Relaxed structures: Im-3m Nb(110) on Cmce BaSiN2(010)

11 cells of Nb(110) on 2 of BaSiN2(010), with [1-13] along [100]; the film is strained by +2.5% and −2.0% in the plane and −0.1% along its normal. The learned potential PET-MAD placed the film on the substrate, for up to three pairs of terminations. DFT then relaxed up to 6 Å on each side of the interface, with the rest of the substrate held and the rest of the film rigid, and the same atoms of each slab alone.

The strained slab of Im-3m Nb(110) alone (Nb55), relaxed in r2SCAN+rVV10:
55
Lattice="5.5994 0 0 0 15.1482 0 0 0 22.4" pbc="T T F"
Nb 2.05 1.081 6.622
Nb 5.104 2.457 6.622
Nb 2.558 3.835 6.623
Nb 0.012 5.212 6.622
Nb 3.067 6.589 6.622
Nb 0.522 7.967 6.623
Nb 3.577 9.344 6.622
Nb 1.032 10.721 6.622
Nb 4.087 12.097 6.622
Nb 1.541 13.475 6.622
Nb 4.595 14.854 6.622
Nb 0.528 0.397 8.868
Nb 3.582 1.774 8.868
Nb 1.036 3.151 8.868
Nb 4.09 4.528 8.868
Nb 1.545 5.905 8.868
Nb 4.6 7.282 8.868
Nb 2.055 8.66 8.868
Nb 5.109 10.037 8.868
Nb 2.564 11.414 8.868
Nb 0.019 12.791 8.867
Nb 3.073 14.168 8.867
Nb 2.06 1.09 11.2
Nb 5.114 2.467 11.2
Nb 2.569 3.844 11.2
Nb 0.024 5.221 11.2
Nb 3.078 6.598 11.2
Nb 0.533 7.975 11.2
Nb 3.587 9.352 11.2
Nb 1.042 10.73 11.2
Nb 4.096 12.107 11.2
Nb 1.551 13.484 11.2
Nb 4.605 14.861 11.2
Nb 0.529 0.403 13.544
Nb 3.584 1.78 13.544
Nb 1.038 3.157 13.544
Nb 4.093 4.534 13.544
Nb 1.548 5.911 13.544
Nb 4.602 7.288 13.544
Nb 2.057 8.665 13.544
Nb 5.111 10.043 13.544
Nb 2.566 11.42 13.544
Nb 0.021 12.797 13.544
Nb 3.075 14.174 13.544
Nb 2.051 1.089 15.766
Nb 5.105 2.466 15.766
Nb 2.56 3.844 15.766
Nb 0.015 5.221 15.766
Nb 3.069 6.598 15.766
Nb 0.523 7.975 15.766
Nb 3.578 9.352 15.766
Nb 1.032 10.729 15.766
Nb 4.087 12.106 15.766
Nb 1.542 13.483 15.766
Nb 4.596 14.861 15.766
